Relaxed surfaces of Pt4HgTe3 (R-3m)

Miller indices refer to the conventional cell with roughly a = 7.8 Å, c = 20.3 Å. A slab's termination, or an adsorbate's site, needn't be the most stable one. Unless it was free, the lattice is the bulk crystal's, which may come from another functional.

A (0001) slab (4 Hg, 16 Pt and 12 Te atoms), relaxed in RPBE:
32
Lattice="7.9261 0 0 -3.963 6.8642 0 0 0 25.4129" pbc="T T F"
Te 3.963 0.01 6.974
Te 1.99 3.427 6.974
Te 5.936 3.427 6.974
Hg 0 0 7.164
Pt 0 4.576 8.202
Pt 2.125 1.227 8.417
Pt 5.801 1.227 8.417
Pt 3.963 4.41 8.417
Pt 0 2.331 9.727
Pt -1.945 5.699 9.727
Pt 1.945 5.699 9.727
Pt 3.963 2.288 10.086
Te -1.915 3.471 11.162
Te 1.915 3.471 11.162
Te 0 6.787 11.162
Hg 0 0 11.372
Hg 0 4.576 14.041
Te 1.915 1.106 14.251
Te 6.011 1.106 14.251
Te 3.963 4.653 14.251
Pt 3.963 2.288 15.327
Pt 0 2.245 15.686
Pt -2.018 5.741 15.686
Pt 2.018 5.741 15.686
Pt 3.963 0.166 16.996
Pt 2.125 3.349 16.996
Pt 5.801 3.349 16.996
Pt 0 0 17.211
Hg 0 4.576 18.249
Te 1.99 1.149 18.439
Te 5.936 1.149 18.439
Te 3.963 4.567 18.439

A (0001) slab with H added as an adsorbate (1 H, 4 Hg, 16 Pt and 12 Te atoms), relaxed in RPBE with the first 20 atoms held:
33
Lattice="7.9261 0 0 -3.963 6.8642 0 0 0 25.4129" pbc="T T F"
Te 3.963 0.01 5.724
Te 1.99 3.427 5.724
Te 5.936 3.427 5.724
Hg 0 0 5.914
Pt 0 4.576 6.952
Pt 2.125 1.227 7.167
Pt 5.801 1.227 7.167
Pt 3.963 4.41 7.167
Pt 0 2.331 8.477
Pt -1.945 5.699 8.477
Pt 1.945 5.699 8.477
Pt 3.963 2.288 8.836
Te -1.915 3.471 9.912
Te 1.915 3.471 9.912
Te 0 6.787 9.912
Hg 0 0 10.122
Hg 0 4.576 12.791
Te 1.915 1.106 13.001
Te 6.011 1.106 13.001
Te 3.963 4.653 13.001
Pt 3.979 2.275 14.17
Pt 0.005 2.236 14.446
Pt -2.05 5.732 14.405
Pt 2.053 5.767 14.455
H -0.348 5.904 14.772
Pt 2.103 3.371 15.77
Pt 5.854 3.374 15.798
Pt 0.009 0.034 16.018
Pt 4.044 0.158 15.966
Te 3.968 4.583 17.181
Te 1.976 1.21 17.269
Te 6.003 1.229 17.318
Hg 0.025 4.544 17.278

A (0001) slab with H added as an adsorbate (1 H, 4 Hg, 16 Pt and 12 Te atoms), relaxed in RPBE with the first 20 atoms held:
33
Lattice="7.9261 0 0 -3.963 6.8642 0 0 0 25.4129" pbc="T T F"
Te 3.963 0.01 5.724
Te 1.99 3.427 5.724
Te 5.936 3.427 5.724
Hg 0 0 5.914
Pt 0 4.576 6.952
Pt 2.125 1.227 7.167
Pt 5.801 1.227 7.167
Pt 3.963 4.41 7.167
Pt 0 2.331 8.477
Pt -1.945 5.699 8.477
Pt 1.945 5.699 8.477
Pt 3.963 2.288 8.836
Te -1.915 3.471 9.912
Te 1.915 3.471 9.912
Te 0 6.787 9.912
Hg 0 0 10.122
Hg 0 4.576 12.791
Te 1.915 1.106 13.001
Te 6.011 1.106 13.001
Te 3.963 4.653 13.001
Pt 3.989 2.273 14.193
Pt 0.002 2.237 14.433
Pt -2.024 5.745 14.375
Pt 2.027 5.744 14.433
H -1.067 5.192 15.657
Pt 2.098 3.365 15.761
Pt 3.969 0.031 15.879
Pt 5.921 3.411 15.879
Pt 7.914 0.007 15.96
Te 1.965 1.163 17.202
Te 5.913 1.162 17.199
Te 3.939 4.581 17.202
Hg 0.19 4.467 17.642
